Relaxed structures from a DFT study of interstitial H at the coherent twin boundary on (111) in BN (F-43m)

They can include metastable forms and reference structures, such as a clean host or a free molecule. Learned potentials proposed many of the starting structures, and made any amorphous part.

A guest at one site (B192HN192, charge +1), relaxed in r2SCAN:
385
Lattice="7.6573 -4.4209 0 0 8.8419 0 0 0 33.382" pbc="T T T"
N 3.84 -2.202 1.542
N 6.392 -2.201 1.541
N 0.012 0.008 1.541
N 2.565 0.008 1.54
N 5.116 0.008 1.542
N 1.288 2.22 1.54
N 3.842 2.22 1.538
N 6.393 2.219 1.541
N 0.011 4.429 1.542
N 2.564 4.429 1.542
N 5.117 4.43 1.541
N 1.288 6.639 1.542
B 2.568 1.484 2.048
B 5.117 -2.938 2.053
B 1.289 -0.729 2.051
B 3.841 -0.729 2.053
B 6.392 -0.728 2.054
B 0.012 1.484 2.051
B 5.118 1.482 2.052
B 1.288 3.693 2.053
B 3.841 3.693 2.051
B 6.393 3.693 2.051
B 0.012 5.903 2.053
B 2.565 5.902 2.054
N 5.118 -2.938 3.629
N 1.291 -0.728 3.625
N 3.842 -0.728 3.629
N 6.393 -0.726 3.631
N 0.014 1.485 3.625
N 2.573 1.487 3.617
N 5.119 1.483 3.628
N 1.289 3.694 3.629
N 3.843 3.694 3.627
N 6.394 3.693 3.628
N 0.013 5.904 3.63
N 2.566 5.903 3.631
B 6.394 -3.674 4.134
B 2.567 -1.466 4.141
B 5.118 -1.464 4.142
B 3.844 0.746 4.137
B 6.394 0.747 4.141
B 1.303 0.754 4.12
B 0.012 2.959 4.14
B 2.568 2.959 4.135
B 5.117 2.955 4.135
B 1.289 5.167 4.142
B 3.843 5.166 4.14
B 0.014 7.377 4.135
N 6.401 -3.676 5.718
N 2.566 -1.468 5.719
N 5.118 -1.466 5.718
N 3.845 0.745 5.715
N 1.318 0.763 5.678
N 6.393 0.752 5.722
N 0.012 2.96 5.717
N 2.569 2.962 5.713
N 5.115 2.954 5.717
N 1.288 5.168 5.719
N 3.846 5.163 5.722
N 0.016 7.386 5.72
B 3.842 -2.205 6.235
B 6.393 -2.198 6.231
B 0.068 0.04 6.156
B 2.576 0.007 6.223
B 5.115 0.006 6.231
B 1.297 2.236 6.22
B 3.834 2.214 6.229
B 6.384 2.225 6.224
B 0.01 4.433 6.235
B 2.563 4.432 6.231
B 5.114 4.416 6.218
B 1.288 6.639 6.233
N 0.168 0.127 7.713
N 3.836 -2.215 7.808
N 6.391 -2.211 7.805
N 2.566 0.001 7.801
N 5.103 -0.01 7.806
N 7.655 0.01 7.808
N 3.819 2.204 7.809
N 6.359 2.194 7.82
N 1.302 2.253 7.8
N 2.549 4.434 7.806
N 5.086 4.399 7.822
H 6.844 4.371 7.789
N 1.27 6.639 7.806
B 1.308 -0.743 8.33
B 3.831 -0.745 8.334
B 6.381 -0.735 8.337
B 5.066 1.426 8.345
B 2.552 1.476 8.334
B 0.051 1.552 8.323
B 1.278 3.706 8.334
B 3.77 3.671 8.348
B 0.001 5.89 8.35
B 2.553 5.9 8.338
B 5.105 -2.941 8.353
B 6.051 3.458 8.497
N 7.652 -2.951 9.893
N 3.816 -0.746 9.908
N 6.371 -0.744 9.908
N 2.542 1.468 9.907
N 5.085 1.453 9.916
N 7.645 1.467 9.915
N 6.327 3.648 9.923
N 1.264 3.683 9.909
N 3.801 3.678 9.916
N 2.541 5.892 9.909
N 5.095 5.887 9.913
N 1.26 8.101 9.895
B 6.373 -2.214 10.438
B -0.001 0.001 10.421
B 2.543 -0.004 10.437
B 5.09 -0.018 10.445
B 7.646 -0.01 10.443
B 1.27 2.208 10.44
B 3.809 2.199 10.449
B 2.53 4.42 10.446
B 1.265 6.626 10.44
B 3.813 6.628 10.443
B 6.366 2.169 10.469
B 5.064 4.426 10.465
N 6.371 -2.218 11.989
N 2.539 -0.007 11.988
N 5.092 -0.01 11.995
N 7.645 -0.007 11.994
N 1.264 2.204 11.99
N 3.815 2.203 11.995
N 6.366 2.197 12
N 2.537 4.417 11.995
N 5.086 4.415 11.998
N 7.639 4.413 11.974
N 1.264 6.627 11.99
N 3.816 6.625 11.993
B 5.093 -1.482 12.523
B 7.646 -1.48 12.522
B 1.264 0.731 12.515
B 3.816 0.728 12.523
B 6.368 0.723 12.528
B 2.539 2.942 12.524
B 5.089 2.938 12.527
B 7.646 2.94 12.519
B 1.263 5.152 12.523
B 3.811 5.154 12.527
B 6.368 5.153 12.518
B 2.54 7.363 12.521
N 5.094 -1.481 14.073
N 7.647 -1.48 14.073
N 1.263 0.73 14.068
N 3.817 0.73 14.073
N 6.37 0.729 14.076
N 2.541 2.942 14.073
N 5.093 2.941 14.074
N 7.646 2.943 14.07
N 1.264 5.153 14.074
N 3.816 5.153 14.075
N 6.371 5.152 14.07
N 2.541 7.363 14.072
B 7.647 -2.953 14.6
B 3.818 -0.743 14.601
B 6.371 -0.744 14.603
B 2.541 1.468 14.6
B 5.094 1.467 14.603
B 7.647 1.468 14.601
B 1.265 3.679 14.602
B 3.817 3.679 14.603
B 6.371 3.679 14.6
B 2.541 5.89 14.603
B 5.094 5.889 14.601
B 1.265 8.1 14.6
N 7.648 -2.952 16.153
N 3.82 -0.741 16.154
N 6.372 -0.742 16.154
N 2.543 1.469 16.153
N 5.095 1.469 16.154
N 7.648 1.47 16.154
N 1.267 3.68 16.154
N 3.819 3.68 16.154
N 6.372 3.68 16.153
N 2.543 5.891 16.154
N 5.096 5.89 16.154
N 1.267 8.101 16.153
B 6.373 -2.215 16.681
B 2.544 -0.004 16.68
B 5.096 -0.004 16.681
B 7.649 -0.004 16.681
B 1.267 2.206 16.68
B 3.82 2.206 16.681
B 6.372 2.207 16.68
B 2.544 4.417 16.681
B 5.096 4.417 16.681
B 7.649 4.417 16.68
B 1.267 6.628 16.681
B 3.82 6.627 16.681
N 6.374 -2.214 18.235
N 2.545 -0.003 18.235
N 5.098 -0.003 18.235
N 7.65 -0.003 18.235
N 1.269 2.207 18.235
N 3.821 2.207 18.235
N 6.374 2.208 18.235
N 2.545 4.418 18.235
N 5.098 4.418 18.235
N 7.65 4.418 18.235
N 1.269 6.629 18.235
N 3.822 6.628 18.235
B 5.099 -1.476 18.76
B 7.651 -1.476 18.76
B 1.27 0.734 18.76
B 3.822 0.734 18.76
B 6.375 0.734 18.76
B 2.546 2.945 18.76
B 5.098 2.945 18.76
B 7.651 2.945 18.76
B 1.27 5.155 18.76
B 3.822 5.155 18.76
B 6.375 5.155 18.76
B 2.546 7.366 18.76
N 5.1 -1.475 20.317
N 7.653 -1.475 20.317
N 1.272 0.735 20.317
N 3.824 0.735 20.317
N 6.376 0.735 20.317
N 2.548 2.946 20.317
N 5.1 2.946 20.317
N 7.653 2.946 20.317
N 1.272 5.156 20.317
N 3.824 5.156 20.317
N 6.377 5.156 20.317
N 2.548 7.367 20.317
B 7.653 -2.949 20.84
B 3.825 -0.738 20.84
B 6.377 -0.738 20.84
B 2.548 1.472 20.84
B 5.101 1.472 20.84
B 7.653 1.472 20.84
B 1.272 3.683 20.84
B 3.825 3.683 20.84
B 6.377 3.683 20.84
B 2.548 5.893 20.84
B 5.101 5.893 20.84
B 1.272 8.104 20.84
N 7.655 -2.947 22.399
N 3.826 -0.737 22.399
N 6.379 -0.737 22.399
N 2.55 1.473 22.399
N 5.103 1.473 22.399
N 7.655 1.474 22.399
N 1.274 3.684 22.399
N 3.826 3.684 22.399
N 6.379 3.684 22.399
N 2.55 5.894 22.399
N 5.103 5.894 22.399
N 1.274 8.105 22.399
B 7.656 -4.421 22.921
B 3.827 -2.21 22.921
B 6.379 -2.21 22.921
B 2.551 0 22.921
B 5.103 0 22.921
B 7.656 0 22.921
B 1.274 2.211 22.921
B 3.827 2.211 22.921
B 6.379 2.211 22.921
B 2.551 4.421 22.921
B 5.103 4.421 22.921
B 1.274 6.632 22.921
N 3.829 -2.209 24.481
N 6.381 -2.209 24.481
N 0 0.001 24.481
N 2.552 0.001 24.481
N 5.105 0.001 24.481
N 1.276 2.212 24.481
N 3.829 2.212 24.481
N 6.381 2.212 24.481
N 0 4.422 24.481
N 2.552 4.422 24.481
N 5.105 4.422 24.481
N 1.276 6.633 24.481
B 6.382 -3.682 25.006
B 2.553 -1.472 25.006
B 5.105 -1.472 25.006
B 1.277 0.738 25.006
B 3.829 0.738 25.006
B 6.382 0.738 25.006
B 0.001 2.949 25.006
B 2.553 2.949 25.006
B 5.105 2.949 25.006
B 1.277 5.159 25.006
B 3.829 5.159 25.006
B 0.001 7.37 25.006
N 6.384 -3.681 26.582
N 2.555 -1.471 26.582
N 5.107 -1.471 26.582
N 1.279 0.74 26.582
N 3.831 0.74 26.582
N 6.384 0.74 26.582
N 0.003 2.95 26.582
N 2.555 2.95 26.582
N 5.107 2.95 26.582
N 1.279 5.161 26.582
N 3.831 5.161 26.582
N 0.003 7.371 26.582
B 3.832 -2.207 27.103
B 6.384 -2.207 27.103
B 0.003 0.003 27.103
B 2.555 0.003 27.103
B 5.108 0.003 27.103
B 1.279 2.214 27.103
B 3.832 2.214 27.103
B 6.384 2.214 27.103
B 0.003 4.424 27.103
B 2.555 4.424 27.103
B 5.108 4.424 27.103
B 1.279 6.635 27.103
N 3.833 -2.206 28.667
N 6.386 -2.206 28.667
N 0.005 0.004 28.667
N 2.557 0.004 28.667
N 5.11 0.004 28.667
N 1.281 2.215 28.667
N 3.834 2.215 28.667
N 6.386 2.215 28.667
N 0.005 4.425 28.667
N 2.557 4.425 28.667
N 5.11 4.425 28.667
N 1.281 6.636 28.667
B 5.11 -2.943 29.184
B 1.282 -0.732 29.184
B 3.834 -0.732 29.184
B 6.386 -0.732 29.184
B 0.005 1.478 29.184
B 2.558 1.478 29.184
B 5.11 1.478 29.184
B 1.282 3.689 29.184
B 3.834 3.689 29.184
B 6.387 3.689 29.184
B 0.005 5.899 29.184
B 2.558 5.899 29.184
N 5.112 -2.942 30.752
N 1.283 -0.731 30.752
N 3.836 -0.731 30.752
N 6.388 -0.731 30.752
N 0.007 1.479 30.752
N 2.56 1.479 30.752
N 5.112 1.479 30.752
N 1.283 3.69 30.752
N 3.836 3.69 30.752
N 6.388 3.69 30.752
N 0.007 5.9 30.752
N 2.56 5.9 30.752
B 6.389 -3.678 31.267
B 2.56 -1.468 31.267
B 5.112 -1.468 31.267
B 1.284 0.743 31.267
B 3.836 0.743 31.267
B 6.389 0.743 31.267
B 0.008 2.953 31.267
B 2.56 2.953 31.267
B 5.113 2.953 31.266
B 1.284 5.164 31.267
B 3.836 5.164 31.267
B 0.008 7.374 31.267
N 6.391 -3.677 32.837
N 2.562 -1.467 32.837
N 5.114 -1.467 32.837
N 1.286 0.744 32.837
N 3.838 0.744 32.837
N 6.39 0.744 32.838
N 0.009 2.955 32.837
N 2.562 2.955 32.837
N 5.115 2.955 32.836
N 1.286 5.165 32.838
N 3.838 5.165 32.837
N 0.01 7.375 32.837
B 2.563 0.007 33.35
B 1.286 2.218 33.35
B 3.84 2.218 33.349
B 6.391 2.218 33.35
B 5.115 4.429 33.35
B 3.838 -2.203 33.351
B 6.391 -2.203 33.35
B 0.01 0.007 33.35
B 5.115 0.007 33.35
B 0.01 4.428 33.351
B 2.562 4.428 33.35
B 1.286 6.638 33.35

A guest at one site (B192HN192, charge +1), relaxed in r2SCAN:
385
Lattice="7.6573 -4.4209 0 0 8.8419 0 0 0 33.382" pbc="T T T"
N 3.837 -2.206 1.546
N 6.389 -2.206 1.546
N 0.008 0.004 1.546
N 2.561 0.004 1.545
N 5.113 0.004 1.545
N 1.284 2.215 1.545
N 3.838 2.215 1.543
N 6.39 2.215 1.545
N 0.008 4.426 1.546
N 2.561 4.425 1.545
N 5.114 4.426 1.545
N 1.285 6.636 1.546
B 5.114 -2.943 2.057
B 1.285 -0.733 2.057
B 3.837 -0.733 2.057
B 6.39 -0.732 2.058
B 0.008 1.479 2.057
B 2.562 1.479 2.055
B 5.114 1.478 2.055
B 1.284 3.689 2.057
B 3.837 3.689 2.055
B 6.39 3.689 2.056
B 0.009 5.9 2.057
B 2.561 5.899 2.058
N 5.115 -2.943 3.634
N 1.286 -0.732 3.633
N 3.839 -0.732 3.632
N 6.39 -0.731 3.633
N 0.01 1.479 3.633
N 2.565 1.48 3.627
N 5.115 1.479 3.63
N 1.285 3.69 3.632
N 3.839 3.69 3.63
N 6.39 3.689 3.633
N 0.009 5.901 3.634
N 2.562 5.899 3.633
B 6.39 -3.679 4.142
B 2.563 -1.47 4.145
B 5.115 -1.469 4.145
B 1.292 0.746 4.136
B 3.84 0.742 4.14
B 6.391 0.742 4.142
B 0.009 2.954 4.145
B 2.563 2.954 4.14
B 5.112 2.951 4.137
B 1.286 5.164 4.145
B 3.839 5.163 4.142
B 0.009 7.373 4.142
N 6.392 -3.683 5.728
N 2.565 -1.47 5.721
N 5.116 -1.471 5.721
N 1.299 0.75 5.706
N 3.843 0.742 5.715
N 6.39 0.745 5.721
N 5.11 2.95 5.717
N 0.01 2.955 5.721
N 2.564 2.957 5.715
N 1.285 5.166 5.721
N 3.841 5.16 5.721
N 0.007 7.377 5.728
B 3.842 -2.208 6.236
B 6.392 -2.204 6.235
B 0.027 0.015 6.199
B 2.577 0.004 6.226
B 5.116 0.001 6.231
B 1.292 2.229 6.226
B 3.832 2.212 6.228
B 6.378 2.217 6.221
B 0.009 4.431 6.236
B 2.559 4.429 6.231
B 5.109 4.415 6.221
B 1.287 6.637 6.235
N 0.206 0.119 7.745
N 3.843 -2.216 7.809
N 6.397 -2.213 7.806
N 2.606 0.003 7.802
N 5.116 -0.012 7.806
N 3.822 2.206 7.809
N 6.354 2.195 7.811
N 1.306 2.255 7.802
N 0.003 4.436 7.809
N 2.548 4.436 7.806
N 5.079 4.404 7.811
N 1.282 6.646 7.806
B 5.113 -2.945 8.348
B 1.373 -0.727 8.322
B 3.853 -0.746 8.334
B 6.39 -0.734 8.337
B 5.069 1.423 8.344
B 2.563 1.479 8.335
B 0.058 1.552 8.322
B 1.281 3.709 8.334
B 3.768 3.677 8.344
B 0.007 5.9 8.348
B 2.559 5.9 8.337
H 7.196 4.155 8.373
B 5.998 3.463 8.451
N 1.275 -0.736 9.896
N 3.826 -0.745 9.91
N 6.378 -0.742 9.909
N 0 1.471 9.896
N 2.548 1.471 9.908
N 5.09 1.453 9.915
N 7.65 1.473 9.912
N 6.319 3.648 9.906
N 1.268 3.686 9.91
N 3.803 3.681 9.915
N 2.546 5.894 9.909
N 5.101 5.888 9.912
B 6.378 -2.213 10.439
B 0.01 0.006 10.428
B 2.553 -0.001 10.441
B 5.097 -0.017 10.446
B 7.651 -0.007 10.443
B 1.276 2.211 10.441
B 3.814 2.202 10.449
B 2.534 4.422 10.446
B 1.273 6.629 10.439
B 3.82 6.629 10.443
B 6.369 2.171 10.46
B 5.065 4.429 10.46
N 6.376 -2.216 11.99
N 2.546 -0.004 11.991
N 5.098 -0.008 11.996
N 7.65 -0.005 11.994
N 1.27 2.206 11.991
N 3.82 2.205 11.995
N 6.371 2.201 11.996
N 2.542 4.418 11.996
N 5.092 4.417 11.996
N 7.644 4.413 11.974
N 1.269 6.629 11.99
N 3.821 6.627 11.994
B 5.098 -1.48 12.524
B 7.651 -1.478 12.522
B 1.271 0.733 12.517
B 3.822 0.731 12.524
B 6.374 0.726 12.527
B 2.544 2.944 12.524
B 5.094 2.941 12.526
B 7.651 2.94 12.518
B 1.268 5.154 12.524
B 3.816 5.156 12.527
B 6.372 5.155 12.518
B 2.546 7.364 12.522
N 5.099 -1.479 14.074
N 7.651 -1.478 14.073
N 1.268 0.732 14.069
N 3.822 0.732 14.074
N 6.374 0.732 14.075
N 2.545 2.943 14.074
N 5.098 2.943 14.074
N 7.65 2.944 14.07
N 1.269 5.155 14.074
N 3.821 5.154 14.075
N 6.375 5.153 14.07
N 2.546 7.364 14.073
B 7.651 -2.951 14.6
B 3.822 -0.741 14.603
B 6.375 -0.742 14.603
B 2.546 1.469 14.601
B 5.098 1.469 14.603
B 7.651 1.47 14.602
B 1.27 3.68 14.603
B 3.822 3.68 14.603
B 6.375 3.68 14.601
B 2.545 5.891 14.603
B 5.099 5.89 14.602
B 1.27 8.101 14.6
N 7.652 -2.951 16.153
N 3.823 -0.741 16.155
N 6.376 -0.741 16.155
N 2.546 1.47 16.154
N 5.099 1.47 16.155
N 7.652 1.471 16.154
N 1.271 3.681 16.155
N 3.823 3.681 16.155
N 6.376 3.681 16.153
N 2.547 5.892 16.155
N 5.1 5.891 16.154
N 1.271 8.102 16.153
B 6.376 -2.214 16.682
B 2.547 -0.003 16.681
B 5.1 -0.003 16.682
B 7.652 -0.003 16.682
B 1.271 2.207 16.681
B 3.823 2.207 16.682
B 6.376 2.207 16.682
B 2.547 4.418 16.682
B 5.1 4.418 16.682
B 7.652 4.418 16.681
B 1.271 6.629 16.682
B 3.824 6.628 16.682
N 6.377 -2.213 18.236
N 2.548 -0.003 18.236
N 5.101 -0.003 18.237
N 7.653 -0.002 18.236
N 1.272 2.208 18.236
N 3.825 2.208 18.236
N 6.377 2.208 18.236
N 2.549 4.418 18.237
N 5.101 4.418 18.236
N 7.653 4.418 18.236
N 1.272 6.629 18.236
N 3.825 6.629 18.236
B 5.102 -1.476 18.762
B 7.654 -1.476 18.762
B 1.273 0.734 18.762
B 3.825 0.734 18.762
B 6.378 0.735 18.762
B 2.549 2.945 18.762
B 5.101 2.945 18.762
B 7.654 2.945 18.762
B 1.273 5.156 18.762
B 3.825 5.155 18.762
B 6.378 5.155 18.762
B 2.549 7.366 18.762
N 5.103 -1.475 20.319
N 7.655 -1.475 20.319
N 1.274 0.735 20.318
N 3.826 0.735 20.319
N 6.379 0.735 20.319
N 2.55 2.946 20.319
N 5.103 2.946 20.319
N 7.655 2.946 20.319
N 1.274 5.156 20.319
N 3.826 5.156 20.319
N 6.379 5.156 20.319
N 2.55 7.367 20.319
B 7.655 -2.949 20.842
B 3.827 -0.738 20.842
B 6.379 -0.738 20.842
B 2.55 1.472 20.842
B 5.103 1.472 20.842
B 7.655 1.472 20.842
B 1.274 3.683 20.842
B 3.827 3.683 20.842
B 6.379 3.683 20.842
B 2.551 5.893 20.842
B 5.103 5.893 20.842
B 1.274 8.104 20.842
N 7.657 -2.948 22.401
N 3.828 -0.738 22.401
N 6.38 -0.738 22.401
N 2.552 1.473 22.401
N 5.104 1.473 22.401
N 7.657 1.473 22.401
N 1.275 3.683 22.401
N 3.828 3.683 22.401
N 6.38 3.683 22.401
N 2.552 5.894 22.401
N 5.104 5.894 22.401
N 1.275 8.104 22.401
B 3.828 -2.211 22.923
B 6.381 -2.211 22.923
B 0 -0.001 22.923
B 2.552 -0.001 22.923
B 5.104 -0.001 22.923
B 1.276 2.21 22.923
B 3.828 2.21 22.923
B 6.381 2.21 22.923
B 0 4.42 22.923
B 2.552 4.42 22.923
B 5.104 4.42 22.923
B 1.276 6.631 22.923
N 3.829 -2.21 24.484
N 6.382 -2.21 24.484
N 0.001 0 24.484
N 2.553 0 24.484
N 5.106 0 24.484
N 1.277 2.211 24.484
N 3.829 2.211 24.484
N 6.382 2.211 24.484
N 0.001 4.421 24.484
N 2.553 4.421 24.484
N 5.106 4.421 24.484
N 1.277 6.632 24.484
B 6.382 -3.684 25.009
B 2.554 -1.473 25.009
B 5.106 -1.473 25.009
B 1.277 0.737 25.009
B 3.83 0.737 25.009
B 6.382 0.737 25.009
B 0.001 2.948 25.009
B 2.554 2.948 25.009
B 5.106 2.948 25.009
B 1.277 5.158 25.009
B 3.83 5.158 25.009
B 0.001 7.369 25.009
N 6.384 -3.683 26.585
N 2.555 -1.473 26.585
N 5.107 -1.473 26.585
N 1.279 0.738 26.585
N 3.831 0.738 26.585
N 6.383 0.738 26.585
N 0.002 2.948 26.585
N 2.555 2.948 26.585
N 5.107 2.948 26.585
N 1.279 5.159 26.585
N 3.831 5.159 26.585
N 0.002 7.369 26.585
B 3.831 -2.209 27.106
B 6.384 -2.209 27.106
B 0.003 0.001 27.106
B 2.555 0.001 27.106
B 5.108 0.001 27.106
B 1.279 2.212 27.106
B 3.831 2.212 27.106
B 6.384 2.212 27.106
B 0.003 4.422 27.106
B 2.555 4.422 27.106
B 5.108 4.422 27.106
B 1.279 6.633 27.106
N 3.833 -2.208 28.671
N 6.385 -2.208 28.671
N 0.004 0.002 28.671
N 2.556 0.002 28.671
N 5.109 0.002 28.671
N 1.28 2.212 28.671
N 3.833 2.212 28.671
N 6.385 2.212 28.671
N 0.004 4.423 28.671
N 2.556 4.423 28.671
N 5.109 4.423 28.671
N 1.28 6.633 28.671
B 5.109 -2.945 29.188
B 1.281 -0.735 29.188
B 3.833 -0.735 29.188
B 6.385 -0.735 29.188
B 0.004 1.476 29.188
B 2.557 1.476 29.188
B 5.109 1.476 29.188
B 1.28 3.686 29.188
B 3.833 3.686 29.188
B 6.385 3.686 29.188
B 0.004 5.897 29.188
B 2.557 5.897 29.188
N 5.11 -2.944 30.756
N 1.282 -0.734 30.756
N 3.834 -0.734 30.756
N 6.386 -0.734 30.756
N 0.005 1.477 30.756
N 2.558 1.476 30.756
N 5.11 1.476 30.756
N 1.282 3.687 30.756
N 3.834 3.687 30.756
N 6.387 3.687 30.756
N 0.005 5.897 30.756
N 2.558 5.897 30.756
B 6.387 -3.681 31.271
B 2.558 -1.471 31.271
B 5.111 -1.471 31.271
B 1.282 0.74 31.271
B 3.834 0.74 31.271
B 6.387 0.74 31.271
B 0.006 2.95 31.271
B 2.558 2.95 31.271
B 5.111 2.95 31.27
B 1.282 5.161 31.271
B 3.834 5.161 31.271
B 0.006 7.371 31.271
N 6.388 -3.68 32.841
N 2.559 -1.47 32.841
N 5.112 -1.47 32.841
N 1.283 0.74 32.841
N 3.836 0.74 32.841
N 6.388 0.741 32.841
N 0.007 2.951 32.841
N 2.559 2.951 32.841
N 5.112 2.951 32.841
N 1.283 5.161 32.841
N 3.836 5.161 32.841
N 0.007 7.372 32.841
B 3.836 -2.207 33.355
B 6.388 -2.206 33.355
B 0.007 0.004 33.354
B 2.56 0.004 33.354
B 5.112 0.004 33.354
B 1.283 2.214 33.354
B 3.836 2.214 33.354
B 6.389 2.214 33.354
B 0.007 4.425 33.355
B 2.56 4.425 33.354
B 5.112 4.425 33.354
B 1.284 6.635 33.355
